Relaxed structures from a DFT study of the Al vacancy at the threading screw (c-type) dislocation in AlN (P63mc)

They can include metastable forms and reference structures, such as a clean host or a free molecule. Learned potentials proposed many of the starting structures, and made any amorphous part.

The defect in the dipole's cell (Al335N336, charge -3), relaxed in r2SCAN:
671
Lattice="17.0646 -18.8737 2.4891 20.2065 18.8737 -2.4891 0 0 9.9566" pbc="T T T"
N 26.645 11.685 -1.426
N 17.378 11.667 -1.304
N 15.842 14.321 -1.274
N 20.458 11.694 -1.195
N 23.552 11.698 -1.238
N 18.906 14.406 -1.078
Al 14.227 9.893 -0.99
N 22.006 14.405 -1.04
Al 26.67 9.875 -0.891
Al 15.798 7.222 -0.808
Al 25.109 7.188 -0.782
Al 15.791 12.543 -0.785
N 20.441 17.107 -0.783
Al 17.35 9.882 -0.746
Al 23.558 9.887 -0.701
Al 25.118 12.576 -0.678
Al 17.346 4.501 -0.555
Al 23.562 4.487 -0.574
Al 18.899 7.187 -0.645
Al 22.004 7.188 -0.639
Al 20.45 9.888 -0.65
Al 18.892 12.588 -0.604
Al 22.004 12.585 -0.568
Al 20.453 4.49 -0.485
Al 17.316 15.278 -0.483
Al 20.44 15.278 -0.375
N 4.913 4.51 -0.098
N 31.202 1.836 -0.034
Al 1.794 0.883 0.095
Al 4.892 0.883 0.098
Al 35.947 0.879 0.135
N 7.977 4.618 0.111
Al 14.124 -0.925 0.204
Al 32.761 0.888 0.241
N 9.329 2.079 0.182
N 32.837 4.518 0.173
Al 26.544 -0.964 0.259
Al 7.936 0.931 0.261
N 9.597 7.213 0.424
Al 15.779 -3.581 0.496
Al 25.094 -3.59 0.528
Al 6.45 3.6 0.493
N 11.072 -4.501 0.601
N 11.153 4.506 0.605
N 29.708 4.521 0.613
N 11.157 9.904 0.58
Al 29.621 -1.459 0.663
Al 11.057 1.503 0.681
N 29.749 -4.513 0.769
Al 12.673 -3.531 0.826
Al 31.301 3.52 0.837
Al 7.979 6.358 0.825
N 12.705 7.207 0.783
N 28.183 7.201 0.842
Al 26.612 -6.316 0.936
Al 9.443 3.776 0.897
N 14.255 9.902 0.911
N 12.865 1.962 1.05
N 26.581 4.524 1.044
N 26.631 9.883 1.009
N 7.98 -4.486 1.056
Al 28.062 -3.706 1.081
N 31.449 -1.95 1.078
N 28.126 1.839 1.125
N 14.274 4.554 1.109
N 15.81 7.21 1.092
N 25.066 7.207 1.114
N 15.811 12.587 1.107
Al 11.135 -6.289 1.175
N 9.562 -1.741 1.226
Al 11.114 6.311 1.188
Al 29.78 6.281 1.24
N 17.36 9.894 1.152
N 20.445 9.9 1.25
N 23.535 9.905 1.199
N 25.092 12.599 1.225
Al 9.573 -8.997 1.302
Al 29.732 -6.291 1.329
N 4.902 -4.474 1.349
N 17.336 4.473 1.345
N 23.508 4.502 1.324
N 18.893 7.183 1.254
N 21.978 7.198 1.261
Al 12.668 9.009 1.348
N 18.905 12.607 1.295
N 21.997 12.606 1.331
N 24.989 1.82 1.419
N 20.427 4.477 1.416
Al 28.22 8.977 1.444
N 17.352 15.311 1.408
Al 8.018 -6.305 1.546
Al 9.567 -3.623 1.513
N 6.428 -1.775 1.534
Al 28.182 3.671 1.5
Al 14.212 11.706 1.517
N 20.449 15.304 1.522
N 15.763 1.747 1.584
N 21.965 1.774 1.639
Al 12.7 3.683 1.571
Al 14.231 6.348 1.592
Al 26.645 6.305 1.596
Al 15.781 9.011 1.643
Al 31.307 -3.648 1.658
N 3.346 -1.769 1.677
N 34.366 -1.747 1.665
N 18.87 1.767 1.659
Al 25.099 8.986 1.699
Al 26.652 11.649 1.658
Al 17.331 6.296 1.819
Al 23.541 6.298 1.828
Al 18.891 8.987 1.807
Al 21.995 8.992 1.827
Al 17.337 11.688 1.773
Al 23.551 11.685 1.84
Al 15.76 14.387 1.774
Al 6.467 -3.612 1.918
Al 15.77 3.606 1.921
Al 25.076 3.611 1.894
Al 20.441 6.29 1.9
Al 20.441 11.69 1.881
N 17.3 -0.933 1.99
N 20.418 -0.929 1.966
N 23.51 -0.929 1.968
N 1.796 0.924 1.996
N 4.898 0.929 2.004
N 35.949 0.928 2.029
Al 18.874 14.389 1.999
Al 21.994 14.381 2.037
Al 3.352 -3.601 2.082
N 14.095 -0.977 2.125
N 26.528 -0.861 2.116
N 7.94 0.941 2.124
Al 29.308 0.858 2.067
Al 26.499 0.975 2.096
Al 18.883 3.597 2.065
Al 21.992 3.595 2.053
Al 7.88 -0.886 2.231
Al 10.675 -0.724 2.204
Al 14.137 0.945 2.193
N 32.749 0.965 2.168
N 18.868 -14.376 2.335
N 18.877 -3.615 2.26
N 21.998 -3.615 2.279
Al 32.655 -0.961 2.287
Al 4.886 -0.912 2.343
N 29.486 -0.844 2.34
Al 17.32 0.907 2.334
Al 20.438 0.904 2.348
Al 23.539 0.904 2.298
Al 20.417 17.073 2.286
N 15.747 -14.373 2.415
N 20.436 -6.296 2.446
N 15.758 -3.619 2.391
N 25.127 -3.629 2.409
Al 1.782 -0.911 2.384
Al 35.917 -0.912 2.384
N 10.961 0.993 2.435
N 6.47 3.621 2.398
N 17.317 -11.688 2.513
N 20.427 -11.678 2.493
N 18.877 -8.99 2.525
N 17.324 -6.3 2.494
N 23.525 -11.639 2.622
N 15.771 -9 2.629
N 21.985 -8.976 2.567
N 23.555 -6.298 2.552
N 14.204 -11.673 2.678
N 14.214 -6.337 2.69
N 12.643 -3.681 2.732
Al 15.751 -1.769 2.73
Al 18.884 -1.781 2.661
Al 22.003 -1.774 2.679
Al 3.343 1.78 2.681
N 31.307 3.714 2.736
N 8.024 6.327 2.725
N 25.109 -8.977 2.762
N 26.673 -6.273 2.84
Al 25.098 -1.757 2.833
Al 6.428 1.786 2.784
Al 34.373 1.756 2.771
N 9.548 3.695 2.756
Al 17.31 -15.298 2.873
Al 20.417 -15.294 2.862
N 12.648 -8.987 2.875
Al 20.453 -4.471 2.917
Al 14.198 -15.305 3.021
Al 18.875 -12.597 3.036
N 11.082 -11.668 2.966
Al 17.343 -4.478 2.968
Al 23.574 -4.456 3.017
N 28.197 -3.518 2.967
Al 4.903 4.488 2.977
Al 15.77 -12.602 3.126
Al 21.972 -12.58 3.091
Al 17.337 -9.899 3.145
Al 20.434 -9.882 3.117
Al 18.894 -7.18 3.075
Al 21.994 -7.164 3.111
N 11.088 -6.3 3.076
Al 9.489 1.85 3.058
N 11.155 6.278 3.088
N 29.75 6.331 3.139
Al 23.525 -9.852 3.242
N 9.536 -8.985 3.201
Al 15.799 -7.205 3.193
N 29.778 -6.254 3.226
Al 14.252 -4.538 3.177
Al 7.973 4.527 3.241
Al 32.889 4.534 3.225
N 12.708 8.972 3.248
Al 14.232 -9.894 3.316
Al 25.094 -7.158 3.307
Al 12.734 -1.958 3.319
Al 28.168 -1.589 3.338
Al 31.383 1.968 3.306
N 28.193 9 3.344
Al 12.667 -12.593 3.353
N 7.958 -6.328 3.446
Al 26.63 -4.429 3.357
N 9.426 -3.725 3.383
N 28.084 3.84 3.358
N 14.275 11.662 3.414
Al 26.636 -9.86 3.503
Al 12.685 -7.203 3.472
N 12.667 3.525 3.47
N 14.245 6.272 3.487
N 26.593 6.365 3.494
Al 9.565 7.203 3.494
N 15.809 8.971 3.541
Al 11.125 -9.898 3.605
Al 28.191 -7.155 3.633
N 31.339 -3.53 3.557
N 25.075 9.011 3.599
N 26.637 11.676 3.559
Al 11.106 -4.514 3.666
N 29.622 1.504 3.683
Al 11.072 4.501 3.702
Al 29.763 4.517 3.69
N 17.342 6.267 3.718
N 23.511 6.308 3.73
N 18.907 8.971 3.706
N 21.99 8.996 3.728
Al 11.126 9.906 3.658
N 17.383 11.663 3.667
N 23.549 11.706 3.741
N 15.882 14.341 3.664
Al 9.569 -7.212 3.829
Al 29.717 -4.434 3.839
N 6.429 -3.577 3.828
N 10.965 -1.378 3.802
N 26.532 1.192 3.83
N 15.78 3.562 3.812
N 25.015 3.652 3.792
N 20.435 6.276 3.801
N 20.459 11.693 3.782
Al 12.661 7.197 3.872
Al 28.215 7.195 3.911
N 18.925 14.394 3.901
N 22.014 14.407 3.938
N 3.339 -3.572 3.982
N 18.874 3.572 3.964
N 21.96 3.578 3.953
Al 14.228 9.885 3.991
N 7.902 -0.871 4.077
N 14.128 0.865 4.109
Al 27.95 2.134 4.134
Al 26.662 9.873 4.091
Al 7.968 -4.597 4.171
Al 9.288 -2.057 4.21
N 4.877 -0.879 4.243
N 32.701 -0.874 4.211
N 17.305 0.875 4.227
N 20.416 0.879 4.246
N 23.508 0.876 4.196
Al 14.199 4.492 4.164
Al 26.585 4.594 4.162
Al 15.775 7.191 4.17
Al 25.079 7.221 4.201
Al 17.343 9.875 4.228
Al 15.806 12.553 4.173
N 20.475 17.107 4.188
N 1.784 -0.88 4.283
N 35.931 -0.876 4.275
Al 12.482 1.775 4.28
Al 18.884 7.184 4.33
Al 21.984 7.201 4.343
Al 20.443 9.89 4.328
Al 23.548 9.899 4.279
Al 25.117 12.581 4.301
Al 4.898 -4.504 4.427
Al 17.315 4.492 4.421
Al 23.517 4.518 4.417
Al 18.897 12.581 4.374
Al 22.003 12.588 4.41
Al 20.431 4.492 4.494
Al 17.352 15.274 4.488
N 25.042 -1.919 4.647
Al 31.052 -1.867 4.582
N 15.807 -1.825 4.626
N 18.889 -1.813 4.56
N 21.986 -1.809 4.576
N 3.377 1.808 4.582
Al 15.716 1.802 4.604
Al 25.082 1.812 4.596
Al 20.455 15.279 4.599
Al 6.428 -1.811 4.669
Al 34.308 -1.791 4.682
N 6.513 1.807 4.685
Al 18.872 1.803 4.729
Al 21.994 1.794 4.718
N 34.448 1.817 4.665
N 17.314 -15.263 4.774
N 20.426 -15.263 4.763
N 20.455 -4.501 4.816
Al 3.335 -1.808 4.76
N 14.197 -15.257 4.918
N 18.88 -12.58 4.937
N 17.341 -4.507 4.868
N 23.584 -4.532 4.917
N 9.691 1.855 4.915
N 4.936 4.497 4.88
N 15.766 -12.575 5.027
N 21.989 -12.569 4.993
N 17.335 -9.897 5.045
N 20.441 -9.885 5.018
N 18.893 -7.195 4.976
N 22.005 -7.194 5.012
Al 20.457 -0.886 5.048
N 23.554 -9.868 5.141
N 15.797 -7.225 5.092
N 14.274 -4.612 5.073
Al 17.358 -0.885 5.062
Al 23.618 -0.917 5.065
Al 1.81 0.883 5.073
Al 4.928 0.88 5.087
Al 35.979 0.879 5.107
N 31.565 2.065 5.133
N 8.054 4.514 5.132
N 32.902 4.609 5.127
Al 17.296 -17.097 5.181
N 12.662 -12.528 5.246
N 14.218 -9.873 5.216
N 25.141 -7.184 5.204
N 26.769 -4.452 5.24
N 12.917 -2.072 5.153
N 29.143 -1.742 5.154
Al 14.315 -0.928 5.232
Al 8.122 0.923 5.19
Al 18.911 -3.577 5.337
Al 22.033 -3.573 5.345
Al 32.926 0.9 5.268
Al 18.867 -14.398 5.412
N 26.673 -9.886 5.4
N 12.657 -7.199 5.374
N 9.609 7.192 5.392
Al 15.762 -14.403 5.494
N 11.099 -9.874 5.505
N 28.249 -7.197 5.528
Al 20.453 -6.271 5.523
Al 15.807 -3.596 5.457
Al 25.14 -3.528 5.526
Al 6.473 3.581 5.486
Al 17.332 -11.7 5.591
Al 20.426 -11.686 5.57
Al 18.891 -8.984 5.601
Al 21.985 -8.97 5.647
Al 17.354 -6.285 5.568
Al 23.557 -6.27 5.636
N 11.095 -4.499 5.566
Al 29.825 1.394 5.561
N 11.175 4.499 5.595
N 29.738 4.515 5.596
N 11.159 9.872 5.556
Al 23.517 -11.66 5.708
Al 15.802 -9.003 5.709
N 9.542 -7.194 5.729
N 29.876 -4.523 5.727
Al 11.188 -1.5 5.653
Al 14.236 -11.677 5.753
Al 25.096 -8.961 5.837
Al 14.277 -6.348 5.782
Al 9.576 3.529 5.816
Al 8.017 6.297 5.795
N 12.703 7.186 5.769
N 28.185 7.211 5.814
Al 26.675 -6.233 5.902
Al 12.808 -3.771 5.86
Al 31.418 3.722 5.896
N 14.265 9.868 5.89
Al 12.684 -8.994 5.953
Al 28.322 -3.407 5.968
N 9.378 -1.959 6.022
N 28.048 1.92 5.959
N 14.265 4.484 6.047
N 26.643 9.903 5.991
Al 11.13 -11.677 6.053
Al 11.135 -6.303 6.14
N 7.969 -4.549 6.076
N 26.605 4.541 6.071
N 15.809 7.182 6.066
N 25.072 7.213 6.101
N 17.372 9.864 6.128
N 15.857 12.52 6.073
N 12.685 1.74 6.212
Al 11.112 6.287 6.177
Al 29.774 6.287 6.207
N 18.901 7.173 6.232
N 21.99 7.186 6.244
N 20.453 9.892 6.23
N 23.542 9.908 6.179
N 25.105 12.609 6.2
Al 9.576 -8.996 6.278
Al 29.751 -6.275 6.319
N 4.904 -4.467 6.327
N 17.341 4.473 6.324
N 23.536 4.467 6.317
Al 12.673 8.989 6.326
N 18.92 12.592 6.276
N 22.008 12.605 6.31
N 20.44 4.469 6.396
Al 28.227 8.986 6.421
N 17.383 15.293 6.398
Al 8.013 -6.343 6.548
Al 9.547 -3.681 6.538
N 31.535 -1.848 6.466
N 25.136 1.694 6.5
N 15.816 1.773 6.508
Al 12.679 3.623 6.505
Al 28.178 3.621 6.516
Al 14.229 6.301 6.547
Al 14.24 11.666 6.484
N 20.471 15.302 6.499
N 34.483 -1.772 6.582
N 6.479 -1.746 6.566
N 18.896 1.767 6.631
N 22.002 1.757 6.62
Al 26.654 6.318 6.585
Al 15.788 8.985 6.617
Al 26.676 11.681 6.635
Al 31.373 -3.686 6.678
N 3.369 -1.765 6.661
Al 25.108 8.996 6.68
Al 17.337 6.291 6.798
Al 23.558 6.278 6.807
Al 18.902 8.974 6.787
Al 22.006 8.985 6.806
Al 17.364 11.648 6.753
Al 23.564 11.689 6.818
Al 15.847 14.275 6.79
Al 6.475 -3.606 6.898
Al 29.984 -0.946 6.947
Al 25.126 3.545 6.856
Al 15.78 3.608 6.899
Al 20.45 6.282 6.88
Al 20.456 11.682 6.86
N 23.603 -0.965 6.973
N 17.349 -0.933 6.968
N 20.455 -0.931 6.95
Al 26.793 0.686 6.964
N 1.826 0.926 6.974
N 4.944 0.931 6.982
N 36.001 0.932 7.011
Al 18.894 3.595 7.041
Al 22.008 3.581 7.033
Al 18.905 14.377 6.977
Al 22.014 14.38 7.015
N 17.328 -17.064 7.079
Al 3.361 -3.598 7.064
N 14.306 -0.942 7.097
N 32.965 0.938 7.129
N 8.148 0.976 7.11
N 18.893 -3.616 7.238
N 22.009 -3.627 7.248
N 26.935 -1.196 7.248
Al 8.11 -0.947 7.174
Al 11.577 0.718 7.19
Al 14.37 0.884 7.211
N 18.88 -14.378 7.313
Al 4.928 -0.909 7.326
Al 32.974 -0.896 7.279
N 29.993 0.829 7.275
Al 17.364 0.908 7.308
Al 20.466 0.902 7.327
Al 23.589 0.871 7.267
Al 20.461 17.068 7.273
N 15.765 -14.369 7.394
N 20.442 -6.302 7.424
N 25.134 -3.677 7.429
N 15.781 -3.622 7.363
N 11.28 -1 7.414
Al 1.81 -0.908 7.363
Al 35.98 -0.91 7.363
N 6.491 3.617 7.382
N 17.325 -11.686 7.492
N 20.436 -11.686 7.472
N 18.883 -8.993 7.503
N 21.991 -8.993 7.547
N 17.333 -6.303 7.47
N 23.555 -6.321 7.535
N 23.546 -11.678 7.604
N 15.779 -8.991 7.61
Al 18.914 -1.783 7.642
Al 22.041 -1.788 7.636
N 14.224 -11.645 7.654
N 25.108 -9.006 7.734
N 14.23 -6.324 7.683
N 12.701 -3.696 7.72
Al 25.231 -1.811 7.707
Al 3.372 1.782 7.657
Al 6.5 1.769 7.72
N 9.604 3.68 7.722
N 8.034 6.335 7.687
Al 20.431 -15.297 7.839
N 26.671 -6.357 7.79
N 28.286 -3.77 7.838
Al 15.825 -1.787 7.751
Al 34.443 1.779 7.792
N 31.319 3.646 7.758
Al 17.322 -15.299 7.852
N 12.652 -8.977 7.854
Al 17.356 -4.483 7.943
Al 20.461 -4.475 7.892
Al 14.215 -15.298 7.986
Al 18.881 -12.6 8.015
N 11.093 -11.655 7.957
N 11.093 -6.275 8.042
Al 23.563 -4.483 7.987
Al 12.763 -1.851 8.026
Al 31.334 1.744 8.036
Al 4.914 4.481 7.959
Al 15.778 -12.596 8.102
Al 21.981 -12.593 8.072
Al 17.341 -9.898 8.125
Al 20.436 -9.89 8.096
Al 18.898 -7.184 8.054
Al 21.993 -7.18 8.09
N 11.158 6.299 8.079
N 29.738 6.282 8.108
Al 23.531 -9.882 8.217
N 9.541 -8.966 8.18
Al 15.809 -7.2 8.18
N 29.794 -6.335 8.221
Al 14.281 -4.522 8.205
Al 8 4.54 8.171
Al 32.889 4.487 8.241
N 12.709 8.981 8.226
Al 12.7 -12.545 8.344
Al 14.241 -9.877 8.298
Al 25.088 -7.196 8.275
Al 26.657 -4.544 8.258
Al 9.517 1.958 8.306
N 28.196 8.984 8.322
Al 12.688 -7.192 8.446
N 7.999 -6.27 8.444
N 9.579 -3.524 8.437
Al 28.141 -2.032 8.404
N 28.188 3.544 8.415
N 12.816 3.723 8.374
N 14.285 6.327 8.448
N 14.265 11.67 8.386
Al 26.635 -9.885 8.477
N 31.441 -3.795 8.534
N 26.637 6.29 8.48
Al 9.564 7.204 8.478
N 15.818 8.992 8.518
Al 11.126 -9.885 8.587
Al 28.189 -7.197 8.613
N 25.091 8.99 8.577
Al 11.121 9.893 8.637
Al 11.179 -4.498 8.664
N 29.87 -1.396 8.745
N 25.075 3.571 8.744
Al 11.141 4.516 8.662
Al 29.796 4.47 8.679
N 17.356 6.277 8.7
N 23.538 6.28 8.704
N 18.913 8.973 8.687
N 22 8.987 8.706
Al 9.586 -7.192 8.82
Al 29.754 -4.532 8.819
N 6.462 -3.561 8.789
N 11.278 1.369 8.787
N 15.811 3.575 8.809
N 20.449 6.273 8.779
Al 12.677 7.21 8.839
N 18.898 3.571 8.94
N 21.987 3.569 8.93
Al 28.227 7.177 8.9
N 3.361 -3.571 8.962
N 26.666 0.833 8.986
Al 8.049 -4.489 9.13
N 8.12 -0.867 9.089
N 32.969 -0.856 9.132
N 14.338 0.867 9.057
Al 26.655 4.488 9.12
Al 31.529 -2.025 9.191
Al 9.784 -1.77 9.246
N 4.936 -0.876 9.219
N 17.36 0.875 9.207
N 20.441 0.875 9.224
N 23.529 0.856 9.156
Al 28.218 1.791 9.197
Al 12.957 2.055 9.194
Al 14.278 4.595 9.162
N 1.818 -0.88 9.263
N 35.993 -0.881 9.267
Al 4.93 -4.493 9.402
N 18.862 -1.813 9.542
N 21.968 -1.827 9.533
Al 25.131 1.786 9.497
N 25.041 -1.863 9.617
Al 6.535 -1.803 9.586
N 3.351 1.811 9.556
N 6.437 1.825 9.616
Al 15.818 1.808 9.644
N 20.439 -15.262 9.74
Al 3.376 -1.806 9.731
N 15.729 -1.81 9.653
Al 34.417 -1.802 9.722
Al 18.906 1.803 9.716
Al 22.018 1.793 9.695
N 34.38 1.811 9.694
N 17.327 -15.259 9.753
N 17.312 -4.5 9.846
N 20.433 -4.502 9.794
N 14.215 -15.253 9.891
N 18.88 -12.576 9.915
N 23.543 -4.522 9.885
N 12.55 -1.858 9.884
N 15.767 -12.57 10.003
N 21.991 -12.576 9.973
N 17.326 -9.887 10.025
N 20.435 -9.885 9.997
N 18.879 -7.192 9.955
N 21.99 -7.194 9.99
Al 20.439 -0.89 10.023
Al 23.53 -0.899 10.029
N 23.541 -9.881 10.115
N 15.769 -7.198 10.078
N 14.194 -4.515 10.096
Al 17.321 -0.883 10.052
Al 17.328 -17.092 10.163
N 12.659 -12.559 10.242
N 14.21 -9.876 10.197
N 25.097 -7.228 10.178
N 26.636 -4.618 10.161
N 27.93 -2.116 10.203
N 12.641 -7.195 10.345
Al 18.889 -3.577 10.316
Al 21.999 -3.576 10.335
Al 18.876 -14.395 10.391
N 26.664 -9.892 10.379
Al 15.77 -14.394 10.469
Al 20.427 -11.687 10.549
N 11.093 -9.885 10.485
N 28.22 -7.218 10.515
Al 20.44 -6.271 10.503
Al 17.329 -11.694 10.569
Al 18.884 -8.981 10.581
Al 21.979 -8.971 10.623
Al 17.338 -6.278 10.551
Al 23.539 -6.274 10.61
Al 14.232 -11.685 10.738
Al 23.518 -11.666 10.678
Al 15.788 -8.99 10.689
N 9.544 -7.191 10.717
Al 25.077 -8.985 10.816
Al 14.234 -6.297 10.755
Al 12.677 -8.991 10.932
Al 11.12 -11.696 11.025
N 17.306 -17.064 12.063
